Relaxed structures: amorphous Ge32Te36Se32

A learned potential made each cell by melting and quenching, and DFT then relaxed it at 0 K.

A cell of the glass, with its volume free (32 Ge, 32 Se and 36 Te atoms), relaxed in r2SCAN+rVV10:
100
Lattice="14.7394 0 0 0 14.7394 0 0 0 14.7394" pbc="T T T"
Te 5.801 3.403 0.042
Te 12.424 10.267 0.102
Ge 7.38 13.024 0.295
Se 14.691 13.088 0.353
Te 10.545 7.641 0.457
Te 1.14 2.177 0.713
Te 4.501 7.564 0.792
Ge 11.574 1.824 0.92
Ge 2.813 5.539 0.86
Se 12.201 4.139 0.956
Te 0.371 6.471 0.984
Te 9.064 1.476 1.161
Te 8.507 5.792 1.16
Te 10.824 12.059 1.461
Te 1.272 9.935 1.562
Ge 13.025 13.406 2.046
Ge 5.02 14.131 2.01
Se 2.914 13.019 2.261
Se 12.841 0.912 2.728
Ge 3.333 8.794 2.738
Se 7.007 13.114 2.74
Ge 5.992 5.135 2.841
Se 4.683 1.558 2.976
Te 8.326 8.033 2.97
Te 3.207 4.757 3.44
Se 5.061 10.239 3.562
Ge 0.083 10.499 3.788
Te 10.537 3.838 4.09
Se 13.36 8.634 4.091
Se 1.265 0.975 4.22
Se 13.746 12.579 4.158
Ge 3.499 11.89 4.259
Te 7.105 3.223 4.544
Te 2.454 7.177 4.603
Se 9.646 14.447 4.633
Te 13.122 4.564 4.84
Te 6.409 7.17 4.767
Ge 3.545 0.817 4.961
Te 9.798 10.688 5.304
Se 1.809 10.608 5.443
Ge 10.619 1.669 5.529
Se 4.429 13.465 5.771
Ge 11.957 9.205 5.918
Ge 0.125 1.562 6.237
Se 10.585 7.287 6.251
Te 7.552 5.19 6.436
Ge 10.706 13.122 6.433
Se 4.41 2.328 6.609
Se 12.617 0.961 6.731
Se 0.787 3.729 6.955
Ge 12.053 5.545 7.033
Se 13.5 10.347 7.353
Te 9.069 2.182 7.611
Se 5.078 10.376 7.61
Ge 8.836 10.434 7.804
Se 1.276 0.238 7.886
Te 4.176 6.152 7.935
Ge 2.435 2.314 7.977
Te 6.918 8.745 8.233
Te 8.318 12.971 8.159
Ge 10.659 4.045 8.459
Te 2.178 7.824 8.827
Te 13.514 6.634 8.919
Se 10.376 9.485 9.31
Ge 12.316 10.844 9.376
Se 1.951 11.708 9.379
Ge 3.566 9.972 9.452
Se 9.34 5.671 9.64
Se 12.023 13.213 9.616
Se 12.166 2.961 9.909
Ge 4.502 4.508 10.029
Se 2.742 2.858 10.25
Ge 9.739 13.306 10.417
Te 6.625 2.996 10.461
Te 4.462 0.117 10.815
Ge 12.804 5.028 10.864
Se 6.048 12.852 11.099
Ge 2.431 13.26 11.197
Se 13.434 10.074 11.263
Te 0.378 0.131 11.417
Te 9.119 0.779 11.501
Se 4.631 9.385 11.471
Ge 10.54 5.642 11.709
Te 3.966 6.035 12.084
Te 0.134 4.204 12.174
Te 6.669 6.813 12.29
Te 9.581 11.525 12.276
Te 9.843 8.008 12.561
Ge 12.384 11.922 12.618
Ge 7.133 4.266 12.709
Ge 4.953 11.425 12.658
Se 2.754 12.145 13.256
Te 9.604 3.862 13.436
Se 12.306 0.996 13.53
Ge 3.332 3.805 13.721
Ge 14.58 0.44 13.952
Ge 9.616 13.992 13.984
Se 5.495 14.459 14.488
Te 6.418 10.557 14.577
Ge 14.363 4.202 14.736

A cell of the glass, with its volume free (32 Ge, 32 Se and 36 Te atoms), relaxed in r2SCAN+rVV10:
100
Lattice="14.6631 0 0 0 14.6631 0 0 0 14.6631" pbc="T T T"
Se 1.984 5.01 0.275
Ge 3.387 6.959 0.275
Te 7.29 9.731 0.506
Te 2.968 12.725 0.556
Se 11.177 1.823 0.758
Te 2.764 9.469 0.84
Ge 0.404 12.699 0.819
Ge 11.338 6.669 0.856
Te 7.597 14.479 0.935
Se 14.389 0.216 1.341
Ge 5.179 3.718 1.299
Te 11.502 9.176 1.302
Te 5.502 6.3 1.636
Ge 0.157 5.627 1.654
Te 3.469 1.73 1.885
Se 10.877 12.588 1.946
Ge 10 0.158 1.976
Se 14.594 11.302 2.668
Ge 9.022 3.795 2.841
Te 6.556 11.455 2.777
Se 11.595 5.534 2.925
Te 14.363 3.404 2.999
Se 6.568 3.156 3.168
Te 0.497 7.585 3.346
Te 9.381 8.999 3.254
Ge 6.734 0.663 3.47
Ge 12.652 12.374 3.554
Ge 2.141 2.845 3.845
Te 9.397 1.258 4.268
Se 3.481 4.713 4.342
Ge 10.189 6.773 4.423
Te 6.412 9.22 4.452
Te 13.166 0.084 4.567
Se 8.413 5.298 4.731
Ge 1.567 14.033 4.749
Ge 13.415 5.199 5.104
Ge 1.883 6.238 5.153
Te 12.121 10.738 5.542
Te 4.419 13.519 5.47
Se 1.725 1.614 5.798
Se 3.235 7.975 5.967
Te 8.362 12.503 5.972
Se 12.055 3.353 6.225
Te 0.062 10.334 6.216
Se 11.526 7.151 6.444
Se 5.87 2.349 6.502
Ge 6.612 10.673 6.653
Se 0.539 5.223 6.765
Te 4.114 11.364 7.231
Te 0.823 12.903 7.191
Te 12.867 14.136 7.279
Ge 5.145 0.345 7.524
Se 6.42 5.887 7.483
Ge 11.407 5.049 7.667
Ge 4.277 6.839 7.798
Te 10.076 0.955 8.25
Ge 5.34 3.908 8.273
Ge 8.626 13.469 8.405
Se 9.291 4.627 8.624
Se 3.175 4.915 8.642
Te 7.364 9.224 8.677
Se 3.216 0.892 8.813
Te 13.858 2.628 9.112
Se 6.409 13.843 9.189
Te 4.634 8.937 9.335
Se 1.46 8.177 9.373
Te 11.065 8.246 9.747
Te 13.036 5.251 9.786
Se 13.659 11.076 10.101
Te 9.526 11.828 10.235
Se 6.257 2.912 10.263
Ge 9.674 6.15 10.42
Ge 4.33 1.566 10.821
Ge 10.683 1.606 10.878
Ge 0.772 9.748 11.005
Se 7.571 6.828 11.217
Te 0.898 14.195 11.234
Ge 0.25 2.075 11.425
Ge 1.336 6.605 11.367
Se 2.6 11.18 11.566
Te 2.598 3.172 11.927
Ge 13.465 12.699 11.869
Te 10.938 13.631 11.923
Te 8.268 1.049 12.019
Se 10.962 4.994 12.101
Se 4.682 14.431 12.337
Te 4.032 7.218 12.395
Te 10.898 8.995 12.429
Se 0.076 8.288 12.683
Ge 8.491 8.003 13.148
Ge 3.777 9.776 13.115
Te 6.064 11.041 13.09
Se 13.703 2.708 13.338
Ge 2.606 0.319 13.559
Se 5.88 3.194 13.795
Se 13.765 11.481 13.886
Ge 12.81 0.534 14.094
Te 9.305 5.566 14.207
Ge 8.18 2.36 14.377
Se 13.326 5.907 14.485

A cell of the glass, with its volume free (32 Ge, 32 Se and 36 Te atoms), relaxed in r2SCAN+rVV10:
100
Lattice="14.577 0 0 0 14.577 0 0 0 14.577" pbc="T T T"
Ge 9.269 0.733 0.231
Se 10.696 2.901 0.214
Te 1.43 9.704 0.187
Te 4.771 12.057 0.322
Ge 7.538 8.483 0.614
Se 4.044 1.215 1.044
Te 5.32 6.235 1.095
Te 9.622 6.585 1.108
Se 12.93 8.902 1.398
Ge 12.266 1.415 1.704
Te 2.421 3.88 1.897
Te 12.035 12.052 2.18
Te 7.299 2.979 2.385
Te 12.759 4.925 2.559
Te 3.083 12.176 2.555
Te 10.322 14.197 2.575
Te 1.231 6.225 2.733
Ge 11.086 8.21 2.791
Te 3.509 7.936 2.966
Ge 4.346 14.454 3.023
Ge 6.278 5.159 3.284
Te 6.88 13.855 3.262
Te -0.001 0.143 3.393
Se 6.315 10.075 3.637
Ge 1.694 2.178 3.838
Se 11.558 2.951 3.794
Se 8.02 6.516 4.167
Te 10.364 10.404 4.161
Se 12.293 6.717 4.274
Se 0.497 9.598 4.305
Se 3.584 1.149 4.878
Ge 13.33 1.786 5.029
Se 4.752 4.699 5.057
Ge 4.311 10.589 5.114
Ge 7.104 8.48 5.168
Ge 3.878 6.878 5.348
Se 0.44 3.362 5.531
Ge 0.809 11.751 5.652
Ge 6.949 13.538 5.862
Ge 0.752 8.496 6.354
Te 9.813 4.745 6.509
Te 9.298 8.824 6.5
Te 9.316 12.626 6.499
Se 1.945 6.424 6.613
Se 12.993 11.831 6.621
Te 6.736 1.45 6.676
Se 5.238 8.339 6.708
Se 5.077 12.349 6.69
Se 11.987 0.994 6.789
Te 13.01 8.116 7.416
Se 1.109 14.355 7.428
Ge 13.442 13.869 7.736
Te 1.8 10.294 7.909
Se 3.109 2.631 8.134
Ge 8.093 10.754 8.101
Ge 6.31 4.087 8.306
Te 11.852 4.056 8.27
Te 8.171 5.979 8.313
Ge 0.738 1.974 8.599
Ge 13.737 10.285 8.945
Ge 6.761 0.875 9.203
Te 4.764 6.005 9.569
Te 11.793 6.374 9.75
Se 8.662 14.139 9.699
Ge 2.852 4.214 9.791
Se 12.518 13.527 9.939
Se 4.767 14.253 9.924
Se 0.754 5.154 10.066
Te 9.936 10.228 10.116
Se 6.991 2.905 10.371
Ge 1.987 7.39 10.456
Se 1.221 0.913 10.911
Se 14.401 8.495 11.109
Se 12.212 2.569 11.241
Te 2.026 12.035 11.34
Ge 13.538 0.578 11.376
Te 3.869 10.002 11.36
Te 9.761 5.739 11.615
Ge 4.804 0.877 11.959
Ge 8.133 13.791 11.991
Se 6.711 11.86 12.105
Ge 8.343 10.107 12.178
Te 3.436 3.171 12.254
Ge 5.117 5.324 12.253
Ge 0.365 10.307 12.532
Se 7.064 8.148 12.73
Se 12.688 11.069 12.73
Te 2.772 6.547 13.025
Se 10.227 13.871 13.089
Se 6.86 0.828 13.246
Ge 12.671 3.355 13.43
Ge 11.154 6.774 13.503
Se 13.291 5.661 13.689
Te 3.101 14.036 13.727
Te 13.573 14.227 13.85
Ge 3.893 9.003 13.895
Ge 11.71 9.228 13.941
Te 6.917 4.181 14.392
Te 0.173 2.115 14.528
Te 9.515 10.569 14.514

A cell of the glass, with its volume free (32 Ge, 32 Se and 36 Te atoms), relaxed in r2SCAN+rVV10:
100
Lattice="14.7623 0 0 0 14.7623 0 0 0 14.7623" pbc="T T T"
Ge 13.845 8.205 0.121
Te 10.543 4.133 0.168
Te 3.208 11.218 0.623
Ge 10.798 12.746 0.568
Se 14.045 5.855 0.695
Ge 3.146 1.45 0.897
Se 5.55 1.669 1.198
Se 8.306 7.514 1.383
Te 11.806 0.227 1.452
Te 1.534 3.4 1.462
Te 2.963 7.012 1.48
Ge 5.749 11.164 1.655
Ge 5.717 3.962 1.802
Se 14.381 9.361 2.102
Se 6.353 13.381 2.224
Se 2.85 14.228 2.166
Te 0.294 14.249 2.373
Se 7.977 3.822 2.511
Te 9.956 11.196 2.493
Te 9.463 0.68 3.094
Ge 8.646 6.003 3.169
Ge 0.858 7.522 3.22
Se 6.225 9.635 3.449
Ge 8.449 13.101 3.355
Se 4.294 4.554 3.643
Te 11.205 5.722 3.739
Te 11.293 8.431 4.106
Se 2.542 9.27 4.15
Te 12.352 2.323 4.473
Se 3.871 12.368 4.868
Se 6.718 1.644 4.999
Te 14.508 3.939 4.995
Se 7.614 6.811 5.094
Se 0.135 11.965 5.231
Ge 4.174 7.649 5.297
Ge 5.818 11.126 5.271
Ge 4.812 2.975 5.407
Te 2.765 1.3 5.537
Ge 9.107 8.75 5.718
Te 10.324 3.598 5.908
Ge 1.345 10.121 6.036
Te 7.897 12.642 5.96
Ge 4.352 14.141 6.484
Te 2.073 6.573 6.912
Te 14.587 8.271 7.039
Ge 6.743 0.297 7.054
Se 9.638 1.244 7.114
Se 4.925 4.556 7.146
Se 12.044 10.509 7.062
Te 12.82 14.523 7.133
Te 5.234 9.461 7.257
Ge 13.749 12.168 7.308
Te 0.845 2.934 7.367
Te 10.543 7.395 7.543
Ge 2.982 10.879 7.764
Se 3.253 13.135 8.441
Ge 5.476 2.898 8.989
Te 14.257 4.7 9.233
Te 9.41 4.521 9.263
Ge 9.539 1.925 9.372
Te 3.314 6.748 9.394
Ge 11.351 10.647 9.364
Ge 14.738 11.662 9.605
Ge 12.266 14.28 9.664
Te 2.852 2.357 9.809
Te 9.66 8.736 9.755
Te 1.95 9.978 10.002
Se 10.466 12.749 10.07
Ge 1.819 4.742 10.33
Se 11.609 1.596 10.536
Se 13.275 10.077 10.617
Te 7.616 0.816 10.779
Te 14.577 13.945 10.84
Se 5.75 4.486 10.997
Te 4.936 10.541 11.255
Se 7.411 11.309 11.29
Ge 8.118 4.538 11.506
Te 12.384 6.53 11.751
Se 1.899 5.38 12.615
Se 8.254 6.654 12.569
Te 4.69 8.136 12.7
Te 8.686 2.342 12.911
Ge 3.498 12.457 12.873
Te 2.833 1.375 13.031
Se 13.755 2.778 13.07
Se 10.492 9.988 13.127
Ge 5.628 2.838 13.249
Se 0.734 8.973 13.246
Ge 7.321 12.312 13.45
Se 5.454 13.798 13.409
Ge 1.225 3.356 13.661
Ge 12.769 4.852 13.677
Ge 11.591 8.056 13.733
Te 12.634 11.68 13.864
Se 9.119 13.761 13.931
Ge 2.811 8.781 14.42
Se 5.355 4.999 14.497
Ge 9.721 6.566 14.483
Te 14.295 14.038 14.492
Se 7.155 10.335 14.731

A cell of the glass, with its volume free (32 Ge, 32 Se and 36 Te atoms), relaxed in r2SCAN+rVV10:
100
Lattice="14.843 0 0 0 14.843 0 0 0 14.843" pbc="T T T"
Se 10.826 2.339 0.167
Te 2.631 3.075 0.242
Te 0.786 14.388 0.186
Te 3.908 11.166 0.309
Te 2.392 5.78 0.69
Se 6.879 7.188 1.009
Ge 13.224 13.952 1.047
Te 8.742 13.975 1.109
Te 10.546 5.656 1.284
Te 4.677 13.629 1.324
Te 0.614 8.9 1.528
Ge 6.57 3.493 1.974
Te 9.744 9.908 1.952
Ge 9.949 1.359 2.216
Ge 8.913 7.485 2.242
Ge 2.265 13.966 2.281
Ge 2.59 10.379 2.386
Te 13.019 11.765 2.415
Ge 3.186 2.485 2.728
Te 5.298 5.694 2.747
Se 5.4 1.57 2.765
Se 14.643 4.01 3.018
Te 12.546 0.816 3.096
Ge 1.419 5.864 3.347
Te 8.695 3.381 3.473
Se 12.61 7.581 3.701
Se 1.86 12.165 3.744
Se 2.012 0.816 3.924
Se 3.33 4.334 4.235
Te 3.447 8.63 4.176
Ge 11.988 13.298 4.245
Te 9.378 12.943 4.452
Te 8.5 7.163 4.801
Se 5.664 9.635 4.894
Se 11.429 4.237 5.144
Ge 10.997 6.586 5.13
Ge 13.817 4.144 5.222
Se 5.671 13.215 5.616
Ge 13.658 7.736 5.854
Se 14.589 9.836 6.109
Se 9.983 1.35 6.339
Se 5.258 1.898 6.334
Se 0.26 5.88 6.308
Se 13.132 13.099 6.27
Te 14.035 1.818 6.433
Ge 12.26 10.747 6.434
Ge 5.065 11.162 6.652
Se 9.429 12.337 6.903
Se 2.756 10.886 7.077
Se 11.717 7.437 7.221
Te 5.578 5.524 7.353
Ge 5.416 14.673 7.474
Ge 11.79 1.814 7.833
Se 2.153 3.339 7.945
Te 7.953 4.329 8.001
Ge 9.45 14.514 7.955
Ge 4.522 3.276 8.123
Se 3.181 14.608 8.341
Se 6.461 11.082 8.551
Se 11.282 3.912 8.837
Ge 2.576 12.401 8.893
Se 0.268 12.923 9.186
Se 3.952 7.967 9.285
Se 11.399 0.039 9.366
Te 11.944 11 9.374
Te 7.235 14.738 9.396
Se 0.606 9.091 9.582
Se 7.827 7.767 9.764
Ge 5.937 9.138 9.825
Ge 1.467 3.809 10.193
Te 14.587 5.758 10.262
Ge 14.355 11.014 10.382
Ge 5.152 2.889 10.512
Te 11.41 8.501 10.632
Te 0.246 1.542 10.67
Te 7.518 3.953 10.714
Ge 2.656 9.329 10.738
Ge 12.52 4.31 10.862
Se 3.353 11.595 10.993
Te 3.482 4.579 11.629
Te 9.268 11.948 11.635
Te 4.804 0.602 11.673
Te 10.53 5.693 11.987
Se 8.85 0.848 12.118
Se 5.841 9.609 12.142
Ge 7.514 7.785 12.205
Ge 9.538 9.409 12.295
Te 13.237 2.41 12.472
Se 2.808 8.33 12.924
Te 14.419 10.866 13.011
Ge 6.82 0.48 13.556
Te 12.07 13.522 13.551
Te 7.447 12.354 13.685
Ge 0.607 8.57 13.768
Ge 10.113 0.308 14.012
Ge 11.829 6.869 14.12
Te 6.725 3.615 14.232
Ge 8.301 5.805 14.156
Te 14.419 6.162 14.347
Te 11.216 9.538 14.464

A cell of the glass, with its volume free (32 Ge, 32 Se and 36 Te atoms), relaxed in r2SCAN+rVV10:
100
Lattice="14.7525 0 0 0 14.7525 0 0 0 14.7525" pbc="T T T"
Se 3.443 4.382 0.431
Te 13.111 14.572 0.478
Te 6.961 4.835 0.617
Ge 11.537 12.436 0.682
Ge 0.646 12.581 0.712
Ge 4.309 12.861 0.77
Se 2.823 10.707 0.904
Te 10.473 5.114 1.06
Ge 7.884 0.818 1.368
Ge 8.577 7.064 1.365
Te 14.54 4.145 1.559
Ge 4.682 6.156 1.642
Te 10.792 9.154 1.761
Se 7.967 13.239 1.864
Te 12.82 6.276 2.037
Se 2.333 7.661 2.928
Te 6.117 9.993 2.862
Ge 3.486 9.814 3.003
Se 11.678 12.703 3.078
Ge 9.937 3.695 3.274
Se 0.913 13.808 3.266
Se 14.445 9.936 3.421
Te 7.733 2.312 3.481
Te 11.879 1.97 3.592
Ge 12.089 10.423 3.578
Te 8.274 7.183 4.101
Se 5.574 14.25 4.099
Te 5.136 4.983 4.179
Te 3.259 2.602 4.396
Ge 0.666 11.776 4.511
Ge 3.042 6.434 4.849
Te 3.071 11.074 5.238
Te 1.152 0.672 5.331
Se 6.625 10.471 5.3
Te 9.829 5.238 5.355
Te 1.046 4.828 5.544
Te 9.238 13.478 5.476
Te 13.846 6.803 5.552
Te 11.091 9.401 5.746
Ge 6.737 12.873 5.687
Ge 4.905 1.052 5.811
Te 11.352 2.339 6.242
Se 14.2 12.434 6.436
Te 3.51 8.043 6.833
Ge 9.179 0.915 6.855
Ge 13.076 10.422 7.111
Te 6.881 2.27 7.16
Te 3.422 14.194 7.249
Te 14.724 8.274 7.778
Te 5.961 13.301 8.15
Te 3.528 5.611 8.269
Se 14.114 0.832 8.382
Se 8.501 11.019 8.681
Se 10.204 14.663 8.768
Te 10.536 7.565 8.85
Se 13.637 4.749 9.039
Se 7.119 7.505 9.041
Se 12.462 11.379 9.184
Se 9.785 4.285 9.329
Ge 13.005 7.02 9.465
Ge 10.531 10.082 9.582
Ge 12.066 1.107 9.695
Te 2.928 2.435 9.873
Ge 5.146 6.584 10.024
Ge 1.012 0.674 10.068
Ge 7.138 9.663 10.097
Se 4.894 10.431 10.068
Ge 11.867 3.568 10.184
Te 1.859 12.987 10.297
Se 1.846 8.835 10.927
Se 8.096 1.936 11.066
Te 4.695 0.916 11.341
Ge 4.169 8.478 11.266
Se 5.649 4.802 11.495
Se 11.754 14.282 11.472
Se 13.171 7.854 11.692
Ge 9.092 4.082 11.763
Se 10.538 10.324 11.935
Se 0.3 1.368 12.228
Se 1.163 4.986 12.208
Ge 0.649 7.276 12.276
Ge 8.348 9.482 12.336
Te 8.438 13.281 12.306
Ge 3.254 13.778 12.429
Te 8.968 6.98 12.587
Te 11.73 3.778 12.689
Ge 13.715 14.24 12.743
Te 14.741 11.806 12.904
Ge 7.986 0.898 13.124
Ge 6.54 6.23 13.19
Se 4.793 12.194 13.161
Te 4.903 8.214 13.762
Se 7.83 10.329 14.508
Se 6.072 1.156 14.576
Ge 1.368 5.322 14.595
Se 0.974 7.692 14.581
Se 2.353 14.374 14.626
Se 9.701 1.454 14.712
Te 12.789 10.282 14.674
Ge 9.054 12.405 14.655
